Relaxed structures from a DFT study of F on O's site in amorphous In-Ga-Zn oxide (In:Ga:Zn = 1:3:2)

They can include metastable forms and reference structures, such as a clean host or a free molecule. Learned potentials proposed many of the starting structures, and made any amorphous part.

A periodic cell (FGa36In12O95Zn24, charge +1), relaxed in r2SCAN:
168
Lattice="12.808 0 0 0 12.808 0 0 0 12.808" pbc="T T T"
O 0.505 2.82 0.18
O 1.543 9.728 0.228
Ga 1.846 7.913 0.286
Ga 4.856 4.741 0.362
O 10.513 1.613 0.525
O 7.855 12.598 0.563
O 9.969 4.541 0.773
O 10.334 7.814 0.775
O 4.754 9.529 0.791
In 1.656 1.006 0.887
O 7.905 2.344 0.883
Ga 8.086 10.844 0.868
O 5.139 0.349 1.144
O 5.096 6.421 1.178
O 12.081 10.678 1.441
O 2.661 11.995 1.427
In 10.895 12.451 1.516
Ga 6.84 0.949 1.551
O 5.462 3.518 1.612
Ga 9.946 2.923 1.726
O 7.941 7.059 1.668
Zn 9.649 6.146 1.789
Ga 0.471 3.588 1.946
O 2.412 7.682 2.031
O 9.486 10.874 2.1
O 0.124 0.291 2.24
O 2.118 2.664 2.152
Zn 0.966 11.242 2.236
In 10.872 9.2 2.297
O 7.039 10.338 2.298
Ga 6.389 6.703 2.501
Ga 4.095 12.44 2.507
Ga 5.351 9.614 2.598
O 11.664 3.033 2.742
O 0.71 5.194 2.748
O 12.38 7.955 2.916
In 3.934 3.064 2.994
Zn 7 3.446 3.035
Zn 2.46 5.989 3.095
O 10.217 0.679 3.22
O 8.924 3.048 3.336
Ga 1.31 8.439 3.304
O 6.963 0.969 3.381
O 5.722 8.066 3.498
O 4.492 10.963 3.489
O 3.799 1.001 3.732
O 3.937 5.024 3.733
O 10.048 5.829 3.671
Ga 8.296 10.436 3.731
O 6.889 5.445 3.827
O 1.348 10.175 3.787
O 9.56 9.079 3.929
In 12.168 1.113 4.034
Ga 8.668 1.074 4.121
In 12.277 6.274 4.187
Zn 10.641 3.785 4.351
O 5.572 3.069 4.455
O 1.594 7.144 4.623
Ga 8.496 5.878 4.681
O 8.689 11.971 4.917
Zn 5.498 1.202 5.031
O 1.073 1.953 4.956
O 12.101 11.974 4.978
Ga 5.219 4.846 5.126
Ga 2.576 1.031 5.248
O 7.123 9.952 5.167
Ga 0.784 11.007 5.362
O 4.144 8.864 5.529
O 2.316 12.034 5.515
O 11.219 2.242 5.596
O 11.923 4.781 5.581
Zn 6.052 8.379 5.557
Ga 9.816 8.46 5.616
O 11.469 7.688 5.655
In 4.072 10.864 5.676
F 9.125 4.497 5.795
O 8.373 1.621 5.91
O 8.394 7.27 5.888
Zn 10.486 11.655 5.914
O 5.649 12.32 5.989
Zn 0.27 3.286 6.173
Ga 7.277 11.5 6.154
In 2.926 7.344 6.272
O 6.58 4.701 6.433
O 3.896 1.453 6.451
O 4.249 5.738 6.48
Zn 7.594 3.169 6.742
O 9.928 9.955 6.7
Ga 10.016 1.693 6.84
O 0.621 9.881 6.777
Ga 12.593 8.239 6.949
O 1.858 3.726 7.243
Zn 10.713 4.861 7.267
O 1.075 7.006 7.395
O 10.527 0.088 7.529
O 6.381 7.872 7.474
Ga 4.053 0.222 7.832
Ga 8.065 7.069 7.884
O 3.762 11.219 7.854
O 7.663 11.307 7.947
O 9.56 3.062 7.994
O 9.891 6.41 7.995
Zn 1.01 5.219 8.123
O 12.187 4.072 8.223
In 5.455 5.028 8.169
O 3.382 8.171 8.154
Ga 9.104 10.226 8.32
Ga 2.481 2.766 8.63
O 11.884 8.66 8.607
O 6.889 3.057 8.697
O 2.584 0.931 8.776
Ga 5.068 7.972 8.766
Zn 0.258 10.289 8.781
O 7.322 5.826 9.049
O 8.852 8.538 9.041
O 5.376 0.582 9.053
O 4.159 3.491 9.106
Ga 10.523 7.602 9.241
Zn 1.794 7.8 9.236
Ga 11.118 12.715 9.277
O 0.025 12.065 9.399
Ga 8.539 2.633 9.457
Ga 3.466 10.305 9.458
Zn 7.04 12.397 9.471
Ga 5.487 2.32 9.643
O 10.033 11.156 9.636
Ga 12.173 3.144 9.771
O 4.919 6.365 9.768
O 1.775 9.634 9.786
O 1.565 5.968 9.916
O 5.048 9.431 9.872
O 8.498 0.85 9.981
O 1.212 2.841 10.094
O 11.333 1.535 10.217
In 1.677 0.149 10.479
Zn 3.323 5.906 10.823
Ga 6.879 6.184 10.811
O 11.123 6.861 10.785
O 3.344 11.547 11.011
O 11.559 4.269 11.117
Zn 0.025 5.744 11.052
O 8.826 3.287 11.154
Zn 6.438 9.81 11.161
O 6.396 11.69 11.179
O 5.889 1.967 11.388
Ga 10.011 10.565 11.389
O 8.628 6.184 11.558
O 11.561 9.609 11.56
Ga 9.846 4.788 11.721
In 4.834 0.195 11.769
Zn 2.16 3.171 11.816
O 6.105 4.831 11.806
O 6.452 7.868 11.754
O 2.915 1.305 11.935
In 8.946 0.993 12.015
O 3.286 7.567 11.968
Zn 12.022 1.603 12.11
Zn 7.085 3.284 12.249
Ga 11.58 7.904 12.234
O 8.464 9.782 12.178
O 10.304 12.13 12.241
O 0.433 12.751 12.188
O 3.25 4.633 12.312
Zn 0.067 10.807 12.372
O 0.35 7.022 12.539
Zn 8.374 7.763 12.722
Ga 4.883 7.85 12.796
Zn 3.209 10.597 12.793

A periodic cell (FGa36In12O95Zn24, charge +1), relaxed in HSE06:
168
Lattice="12.808 0 0 0 12.808 0 0 0 12.808" pbc="T T T"
Ga 4.886 7.843 -0.001
O 0.499 2.809 0.192
O 1.544 9.724 0.228
Ga 1.84 7.912 0.291
Ga 4.866 4.745 0.365
O 10.508 1.604 0.536
O 7.826 12.562 0.563
O 7.88 2.298 0.825
O 9.966 4.538 0.775
O 10.338 7.822 0.785
O 4.758 9.522 0.795
In 1.639 1 0.889
Ga 8.101 10.825 0.885
O 5.13 0.341 1.138
O 5.11 6.419 1.185
O 2.65 12.001 1.429
Ga 6.832 0.931 1.542
O 12.076 10.675 1.458
In 10.895 12.444 1.533
O 5.46 3.52 1.613
Ga 9.976 2.928 1.726
O 7.941 7.057 1.674
Zn 9.65 6.146 1.792
Ga 0.477 3.578 1.955
O 2.389 7.672 2.035
O 2.123 2.656 2.143
O 9.495 10.866 2.111
O 0.116 0.291 2.242
Zn 0.964 11.244 2.244
In 10.878 9.196 2.303
O 7.057 10.313 2.31
Ga 6.394 6.705 2.511
Ga 4.087 12.436 2.499
Ga 5.36 9.615 2.598
O 11.669 3.027 2.744
O 0.699 5.181 2.763
O 12.368 7.949 2.939
In 3.935 3.058 2.979
Zn 6.993 3.44 3.048
Zn 2.447 5.982 3.109
O 10.225 0.666 3.232
O 8.924 3.036 3.304
Ga 1.3 8.429 3.309
O 6.971 0.98 3.365
O 5.719 8.066 3.495
O 4.496 10.965 3.476
O 3.791 1 3.717
O 3.919 4.998 3.737
O 10.047 5.819 3.674
Ga 8.306 10.426 3.742
O 6.895 5.448 3.835
O 1.329 10.162 3.784
O 9.584 9.087 3.939
In 12.167 1.105 4.038
Ga 8.67 1.075 4.112
In 12.274 6.269 4.195
O 5.555 3.059 4.444
Zn 10.639 3.779 4.351
O 1.597 7.145 4.628
Ga 8.501 5.883 4.682
O 1.07 1.939 4.945
O 8.687 11.969 4.913
Zn 5.485 1.191 5.021
O 12.11 11.98 4.985
Ga 5.198 4.825 5.129
Ga 2.571 1.017 5.229
O 7.149 9.94 5.18
Ga 0.785 11.003 5.354
O 4.14 8.887 5.529
O 2.319 12.022 5.494
O 11.226 2.24 5.592
O 11.921 4.78 5.578
Zn 6.044 8.391 5.559
Ga 9.826 8.461 5.623
O 11.471 7.677 5.667
In 4.075 10.876 5.67
F 9.11 4.497 5.794
O 8.39 1.631 5.895
O 8.414 7.267 5.892
Zn 10.489 11.659 5.911
O 5.659 12.299 5.956
Zn 0.28 3.288 6.157
Ga 7.285 11.494 6.152
In 2.935 7.359 6.263
O 3.881 1.425 6.435
O 6.537 4.657 6.444
O 4.25 5.76 6.464
O 9.941 9.958 6.701
Ga 10.023 1.693 6.83
Zn 7.608 3.166 6.781
O 0.613 9.883 6.766
Ga 12.602 8.239 6.946
O 1.847 3.723 7.251
Zn 10.714 4.867 7.273
O 1.089 7.015 7.381
O 10.54 0.097 7.529
O 6.382 7.873 7.473
Ga 4.03 0.231 7.838
O 3.751 11.234 7.849
Ga 8.067 7.085 7.891
O 7.685 11.32 7.941
O 9.563 3.041 7.999
O 9.882 6.412 8.008
Zn 1.01 5.229 8.126
O 3.393 8.183 8.134
O 12.183 4.096 8.241
In 5.439 5.049 8.161
Ga 9.125 10.245 8.319
Ga 2.478 2.783 8.644
O 11.894 8.659 8.599
O 6.921 3.055 8.718
O 2.592 0.951 8.811
Ga 5.068 7.971 8.76
Zn 0.277 10.295 8.764
O 5.399 0.599 8.987
O 7.3 5.854 9.05
O 8.867 8.555 9.027
O 4.174 3.491 9.065
Ga 10.528 7.613 9.231
Zn 1.807 7.808 9.213
Ga 11.147 12.725 9.268
Ga 3.476 10.311 9.449
O 0.047 12.073 9.39
Ga 8.561 2.616 9.473
Zn 7.037 12.408 9.468
Ga 5.49 2.318 9.604
O 10.049 11.172 9.642
O 4.895 6.366 9.75
Ga 12.184 3.166 9.783
O 1.791 9.642 9.77
O 1.561 5.99 9.917
O 5.049 9.432 9.857
O 8.493 0.851 10.029
O 1.223 2.893 10.099
O 11.363 1.542 10.207
In 1.688 0.13 10.491
Zn 3.314 5.91 10.833
Ga 6.891 6.184 10.818
O 11.123 6.892 10.779
Zn 0.015 5.774 11.05
O 3.348 11.551 11.01
O 11.554 4.29 11.118
O 8.827 3.297 11.153
Zn 6.426 9.818 11.158
O 6.359 11.699 11.16
O 5.832 1.973 11.357
Ga 10.006 10.58 11.394
O 8.636 6.186 11.561
O 11.545 9.62 11.576
Ga 9.841 4.781 11.728
In 4.824 0.203 11.776
Zn 2.163 3.161 11.837
O 6.113 4.844 11.815
O 6.444 7.866 11.752
O 2.896 1.288 11.948
O 3.287 7.56 11.991
In 8.928 0.976 12.055
Zn 12.014 1.587 12.114
Zn 7.064 3.263 12.204
Ga 11.569 7.915 12.236
O 8.464 9.787 12.181
O 0.433 12.744 12.185
O 3.266 4.623 12.312
O 10.29 12.128 12.273
Zn 0.06 10.8 12.39
O 0.338 7.04 12.545
Zn 8.37 7.76 12.727
Zn 3.206 10.593 12.798

A periodic cell (FGa36In12O95Zn24, charge -1), relaxed in r2SCAN:
168
Lattice="12.808 0 0 0 12.808 0 0 0 12.808" pbc="T T T"
Ga 4.913 7.866 0.003
Ga 1.837 7.857 0.224
O 1.576 9.68 0.207
Ga 4.855 4.754 0.324
O 10.547 1.667 0.428
O 0.565 2.949 0.363
O 7.937 12.682 0.403
O 10.36 7.728 0.824
O 4.787 9.556 0.782
Ga 8.184 10.937 0.835
In 1.54 1.005 0.875
O 9.854 4.407 0.93
O 7.784 2.465 1.103
O 5.187 0.32 1.157
O 5.115 6.434 1.187
O 12.105 10.608 1.416
O 2.65 12.016 1.445
In 10.983 12.46 1.387
Ga 6.931 0.857 1.565
O 5.315 3.509 1.573
O 7.973 7.059 1.692
Ga 9.811 2.692 1.865
Zn 9.546 5.993 1.992
O 2.333 7.634 2.003
Ga 0.437 3.535 2.139
O 9.543 10.918 2.104
Zn 0.972 11.202 2.188
O 0.072 0.255 2.278
In 10.839 9.185 2.292
O 7.091 10.468 2.263
O 2.005 2.508 2.405
Ga 6.411 6.763 2.51
Ga 4.094 12.451 2.502
Ga 5.436 9.69 2.566
Zn 6.955 3.446 2.838
O 10.031 0.855 2.883
O 11.61 3.007 2.902
O 0.673 5.174 2.85
In 3.878 3.037 2.995
O 12.297 7.911 3.025
Zn 2.437 5.986 3.079
Ga 1.25 8.39 3.294
O 7.038 0.755 3.368
O 8.776 3.066 3.525
O 5.813 8.164 3.493
O 4.477 10.957 3.47
O 3.825 0.971 3.785
O 3.853 4.989 3.753
O 6.804 5.446 3.774
O 1.34 10.134 3.754
Ga 8.316 10.546 3.756
O 9.87 5.712 3.931
In 11.962 1.084 4.016
O 9.528 9.114 3.951
Ga 8.731 1.141 4.29
In 12.25 6.188 4.261
O 5.56 3.055 4.369
Zn 10.488 3.747 4.479
O 1.615 7.127 4.629
Zn 5.73 1.169 4.89
O 12.032 11.934 4.897
O 8.821 12.024 4.911
O 0.88 1.798 5.041
Ga 5.306 4.839 4.976
Ga 8.279 5.611 5.04
Ga 2.491 0.986 5.151
O 7.043 10.226 5.159
Ga 0.742 11.012 5.287
O 10.369 1.833 5.376
O 2.299 11.998 5.482
O 11.965 4.605 5.637
Ga 9.8 8.38 5.594
Zn 6.185 8.523 5.599
O 4.219 8.809 5.587
In 4.045 10.8 5.636
O 11.456 7.57 5.729
O 7.585 1.249 5.904
O 8.306 7.283 5.915
Zn 10.489 11.648 5.979
Ga 7.261 11.858 6.145
O 5.415 12.37 6.07
F 9.332 4.392 6.23
O 6.879 4.707 6.205
In 3.001 7.243 6.244
Zn 0.295 3.126 6.324
O 4.463 5.69 6.411
O 3.624 1.574 6.514
Zn 7.516 2.941 6.708
O 0.592 9.913 6.723
O 9.961 9.873 6.7
Ga 12.62 8.257 6.952
Ga 10.278 1.806 7.257
O 1.846 3.808 7.263
Zn 11.061 5.259 7.252
O 1.106 7.017 7.342
O 6.413 7.96 7.549
O 10.448 12.776 7.58
Ga 4.168 0.147 7.731
O 11.997 2.335 7.737
O 9.955 6.633 7.943
Ga 8.126 7.228 7.947
O 3.715 11.19 7.883
O 7.641 11.33 7.891
Ga 2.977 2.635 7.982
In 5.711 5.111 8.072
Zn 1.169 5.268 8.228
O 3.426 7.893 8.163
Ga 9.11 10.306 8.274
O 7.072 3.166 8.641
O 12.002 8.699 8.642
O 5.588 0.66 8.744
Zn 0.355 10.365 8.735
O 4.414 3.515 8.775
O 12.158 4.817 8.802
Ga 5.082 7.993 8.826
O 2.847 1.033 8.903
O 7.452 5.894 9.045
O 8.879 8.65 9.122
Ga 8.764 2.473 9.245
Zn 1.808 7.821 9.237
Ga 10.581 7.729 9.276
O 0.094 12.135 9.345
Ga 11.16 12.684 9.287
Ga 5.654 2.32 9.497
Ga 12.097 3.044 9.469
Zn 6.985 12.308 9.473
Ga 3.477 10.443 9.578
O 10.073 11.118 9.646
O 1.829 9.645 9.747
O 5.063 6.343 9.8
O 8.354 0.788 9.934
O 4.998 9.44 9.929
O 1.629 6.018 9.981
O 11.06 1.486 10.259
O 0.853 2.565 10.395
In 1.566 0.452 10.475
Zn 12.653 5.647 10.779
Zn 3.393 5.949 10.785
Ga 6.893 6.148 10.83
O 11.069 6.872 10.786
O 8.781 3.154 11.091
O 3.317 11.637 11.065
O 11.421 4.116 11.217
Zn 6.423 9.813 11.227
O 6.269 11.687 11.163
O 5.792 1.989 11.277
Ga 10.039 10.451 11.364
O 8.618 6.098 11.627
O 11.592 9.518 11.575
In 4.763 0.268 11.82
In 9.203 0.939 11.787
Zn 2.098 3.243 11.794
O 6.168 4.774 11.842
O 6.486 7.864 11.774
Ga 9.732 4.632 11.855
O 2.892 1.407 12.048
Zn 11.93 2.363 12.043
O 3.334 7.576 11.965
Zn 7.089 3.125 12.203
O 3.265 4.657 12.246
O 8.476 9.763 12.2
O 10.334 12.007 12.23
O 0.485 12.664 12.204
Ga 11.605 7.808 12.277
Zn 0.113 10.769 12.311
O 0.376 6.929 12.467
Zn 8.438 7.716 12.748
Zn 3.197 10.629 12.801

A periodic cell (FGa36In12O95Zn24, charge -1), relaxed in HSE06:
168
Lattice="12.808 0 0 0 12.808 0 0 0 12.808" pbc="T T T"
Ga 4.914 7.864 0.01
Zn 3.192 10.633 0
Ga 1.832 7.857 0.229
O 1.579 9.676 0.211
Ga 4.857 4.759 0.326
O 10.543 1.664 0.43
O 0.563 2.941 0.381
O 7.931 12.667 0.402
O 10.361 7.738 0.826
O 4.792 9.551 0.785
Ga 8.197 10.931 0.843
In 1.528 0.998 0.876
O 9.835 4.398 0.941
O 5.184 0.309 1.147
O 7.763 2.45 1.088
O 5.124 6.435 1.189
O 12.1 10.603 1.429
In 10.982 12.451 1.396
O 2.644 12.024 1.454
Ga 6.926 0.845 1.554
O 5.3 3.513 1.575
O 7.969 7.057 1.697
Ga 9.816 2.686 1.867
Zn 9.532 5.984 2.005
O 2.309 7.623 2.006
O 9.55 10.908 2.108
Ga 0.441 3.524 2.156
Zn 0.968 11.203 2.193
O 0.062 0.255 2.274
In 10.843 9.177 2.294
O 7.104 10.46 2.266
O 2.013 2.506 2.396
Ga 6.41 6.768 2.517
Ga 4.091 12.458 2.498
Ga 5.444 9.698 2.563
Zn 6.95 3.426 2.834
O 10.04 0.845 2.882
O 11.612 2.996 2.904
O 0.662 5.158 2.879
In 3.876 3.036 2.993
O 12.287 7.901 3.045
Zn 2.424 5.98 3.092
Ga 1.238 8.382 3.296
O 7.042 0.759 3.353
O 8.779 3.049 3.507
O 5.805 8.171 3.488
O 4.485 10.966 3.461
O 3.82 0.974 3.78
O 3.843 4.973 3.754
O 6.797 5.454 3.781
O 1.32 10.123 3.752
Ga 8.324 10.538 3.759
O 9.851 5.697 3.943
In 11.962 1.081 4.013
O 9.542 9.116 3.954
Ga 8.733 1.139 4.28
In 12.26 6.188 4.283
O 5.552 3.055 4.363
Zn 10.485 3.744 4.476
O 1.623 7.133 4.635
Zn 5.746 1.168 4.879
O 12.043 11.945 4.902
O 8.817 12.022 4.905
O 0.883 1.795 5.026
Ga 5.303 4.836 4.966
Ga 8.268 5.614 5.049
Ga 2.488 0.978 5.143
O 7.056 10.223 5.161
Ga 0.743 11.011 5.281
O 10.375 1.827 5.369
O 2.301 11.991 5.464
O 11.961 4.609 5.641
Ga 9.807 8.381 5.595
Zn 6.171 8.54 5.607
O 4.209 8.837 5.597
In 4.052 10.821 5.627
O 11.461 7.574 5.734
O 7.591 1.258 5.887
O 8.323 7.28 5.925
Zn 10.491 11.651 5.969
Ga 7.266 11.856 6.139
O 5.425 12.366 6.056
F 9.319 4.377 6.236
O 6.869 4.704 6.204
In 3.011 7.257 6.238
Zn 0.307 3.127 6.313
O 4.469 5.707 6.394
O 3.599 1.555 6.521
Zn 7.535 2.942 6.724
O 0.583 9.921 6.717
O 9.966 9.876 6.695
Ga 12.624 8.264 6.951
Ga 10.294 1.793 7.248
O 1.841 3.805 7.285
Zn 11.041 5.232 7.269
O 1.111 7.025 7.331
O 6.413 7.954 7.549
O 10.462 12.769 7.58
Ga 4.162 0.157 7.743
O 12.011 2.323 7.723
Ga 8.13 7.233 7.948
O 3.716 11.207 7.885
O 7.66 11.34 7.883
Ga 2.988 2.64 7.978
O 9.955 6.629 7.95
In 5.71 5.132 8.055
Zn 1.157 5.28 8.23
O 3.434 7.876 8.153
Ga 9.124 10.318 8.268
O 12.005 8.706 8.633
O 5.605 0.676 8.708
O 7.106 3.16 8.652
O 4.446 3.517 8.728
Zn 0.372 10.379 8.722
O 12.154 4.79 8.808
Ga 5.082 7.989 8.824
O 2.866 1.056 8.931
O 7.436 5.908 9.041
O 8.889 8.658 9.101
Zn 1.814 7.828 9.218
Ga 8.784 2.456 9.264
Ga 10.584 7.739 9.262
O 0.101 12.148 9.349
Ga 11.167 12.687 9.286
Ga 5.669 2.325 9.473
Ga 12.113 3.018 9.455
Zn 6.988 12.325 9.464
Ga 3.486 10.456 9.577
O 1.845 9.654 9.726
O 10.078 11.124 9.652
O 5.058 6.339 9.792
O 4.996 9.44 9.915
O 8.368 0.781 9.96
O 1.618 6.032 9.981
O 11.06 1.497 10.239
O 0.842 2.557 10.417
In 1.564 0.463 10.482
Zn 12.635 5.655 10.779
Zn 3.382 5.954 10.791
Ga 6.888 6.145 10.829
O 11.068 6.898 10.777
O 8.783 3.142 11.103
O 3.328 11.638 11.069
O 6.249 11.693 11.143
O 11.407 4.137 11.236
Zn 6.414 9.819 11.219
O 5.771 1.987 11.251
Ga 10.036 10.462 11.37
O 8.613 6.09 11.627
O 11.58 9.527 11.587
In 4.76 0.273 11.814
In 9.2 0.932 11.81
Zn 2.103 3.228 11.826
O 6.168 4.779 11.848
O 6.478 7.862 11.772
Ga 9.718 4.623 11.869
O 3.333 7.57 11.984
O 2.886 1.394 12.061
Zn 11.918 2.399 12.051
Zn 7.072 3.116 12.186
O 3.276 4.651 12.241
O 8.477 9.77 12.202
O 10.328 12.009 12.248
O 0.502 12.653 12.204
Ga 11.597 7.816 12.274
Zn 0.112 10.762 12.322
O 0.365 6.945 12.471
Zn 8.435 7.707 12.751

A periodic cell (Ga36In12O96Zn24), relaxed in r2SCAN:
168
Lattice="12.808 0 0 0 12.808 0 0 0 12.808" pbc="T T T"
Ga 4.868 7.833 0.028
Zn 3.202 10.571 0.04
O 0.543 2.877 0.235
O 1.534 9.698 0.242
Ga 1.824 7.883 0.278
O 10.426 1.588 0.444
Ga 4.824 4.715 0.379
O 7.862 12.716 0.582
O 9.955 4.444 0.795
O 10.352 7.803 0.778
O 4.775 9.527 0.807
In 1.58 0.99 0.851
Ga 8.181 10.946 0.854
O 5.145 0.335 1.187
O 7.788 2.517 1.183
O 5.081 6.4 1.209
O 12.087 10.645 1.442
In 10.936 12.446 1.436
O 2.661 12.011 1.452
Ga 6.824 0.97 1.634
O 5.341 3.516 1.668
Zn 9.684 6.108 1.721
O 7.959 7.014 1.685
Ga 9.886 2.826 1.807
Ga 0.511 3.575 2.028
O 2.435 7.677 2.013
O 9.526 10.913 2.147
O 0.092 0.277 2.232
O 2.124 2.606 2.2
Zn 0.964 11.226 2.211
In 10.875 9.19 2.316
O 7.091 10.435 2.295
Ga 6.399 6.693 2.509
Ga 4.085 12.454 2.546
Ga 5.432 9.666 2.593
O 11.679 3.022 2.772
O 0.786 5.204 2.753
O 12.432 8 2.943
Zn 7.009 3.459 2.975
O 10.174 0.763 3.109
In 3.906 3.086 3.109
Zn 2.529 6.017 3.105
Ga 1.374 8.46 3.304
O 8.946 3.071 3.449
O 6.958 0.931 3.465
O 5.778 8.099 3.474
O 4.51 10.967 3.509
O 10.158 5.898 3.57
Ga 8.359 10.501 3.735
O 3.861 1.014 3.797
O 3.972 5.052 3.823
O 6.909 5.422 3.822
O 1.404 10.197 3.776
In 12.132 1.103 4.016
O 9.661 9.187 4.026
In 12.304 6.288 4.131
Ga 8.68 1.12 4.155
Zn 10.627 3.798 4.46
O 5.651 3.122 4.583
Ga 8.616 5.8 4.603
O 1.682 7.179 4.623
O 1.107 1.892 4.896
O 12.11 11.959 4.95
O 8.762 12.016 4.963
Zn 5.561 1.237 5.115
Ga 5.346 4.908 5.161
O 7.159 10.018 5.15
Ga 2.606 0.992 5.27
Ga 0.806 11.007 5.347
O 12.094 4.815 5.546
Zn 6.194 8.383 5.526
O 11.278 2.235 5.64
O 4.265 8.846 5.585
O 2.357 11.999 5.552
O 8.27 7.296 5.676
O 11.412 7.59 5.718
Ga 9.768 8.428 5.691
In 4.148 10.853 5.706
O 9.313 4.612 5.819
O 8.386 1.669 5.938
Zn 10.531 11.606 5.947
Zn 0.324 3.265 6.024
O 5.69 12.336 6.038
Ga 7.33 11.534 6.176
In 3.018 7.318 6.277
O 3.874 1.449 6.515
O 4.287 5.629 6.548
Zn 7.915 3.447 6.625
O 6.778 5.006 6.575
O 0.56 9.881 6.751
O 9.915 9.921 6.801
Ga 10.024 1.71 6.868
Ga 12.591 8.214 6.94
Zn 10.718 5.188 7.078
O 1.694 3.676 7.308
O 1.139 7.04 7.353
O 10.617 0.109 7.489
Ga 7.825 6.575 7.523
O 6.451 7.856 7.5
Ga 3.964 0.227 7.902
O 9.688 6.735 7.909
O 3.771 11.213 7.888
O 7.671 11.301 7.978
O 9.51 3.016 8.072
Zn 0.959 5.273 8.087
O 3.445 8.127 8.173
In 5.421 4.896 8.272
O 11.976 4.525 8.387
Ga 9.185 10.353 8.428
O 11.933 8.582 8.63
Ga 2.376 2.757 8.694
O 6.723 3.064 8.713
O 2.487 0.927 8.83
Ga 5.133 7.935 8.788
Zn 0.262 10.243 8.782
O 7.323 5.716 9.113
O 5.253 0.553 9.175
O 4.049 3.457 9.201
Zn 1.815 7.797 9.216
Ga 11.254 12.788 9.229
Ga 10.443 7.689 9.305
O 0.106 12.047 9.335
Ga 8.385 2.651 9.455
Ga 3.516 10.278 9.49
Zn 6.929 12.346 9.464
Ga 12.065 3.249 9.643
Ga 5.398 2.295 9.743
O 9.196 9.027 9.747
O 10.088 11.411 9.665
O 4.933 6.333 9.799
O 1.811 9.626 9.774
O 8.322 0.869 9.936
O 1.561 5.981 9.905
O 5.116 9.42 9.87
O 1.097 2.979 10.089
O 11.334 1.606 10.162
In 1.665 0.055 10.546
Zn 3.303 5.918 10.826
O 11.101 6.775 10.761
Ga 6.862 6.136 10.854
Zn 12.803 5.705 10.997
O 3.371 11.506 11.058
O 8.767 3.236 11.176
O 11.513 4.154 11.225
Zn 6.485 9.778 11.216
Ga 9.918 10.338 11.212
O 6.408 11.675 11.222
O 5.837 1.964 11.48
O 11.56 9.544 11.522
O 8.61 6.163 11.614
In 4.832 0.16 11.826
Zn 2.15 3.174 11.793
Ga 9.772 4.741 11.762
O 6.421 7.809 11.781
In 9.006 0.785 11.857
O 2.875 1.305 11.923
O 6.115 4.772 11.863
O 3.283 7.57 11.976
Zn 11.825 2.238 12.099
Ga 11.567 7.847 12.207
O 0.419 12.655 12.21
Zn 7.1 3.207 12.339
O 3.229 4.639 12.303
O 8.37 9.743 12.263
O 10.118 11.864 12.312
Zn 0.024 10.747 12.359
O 0.342 6.971 12.521
Zn 8.335 7.773 12.758
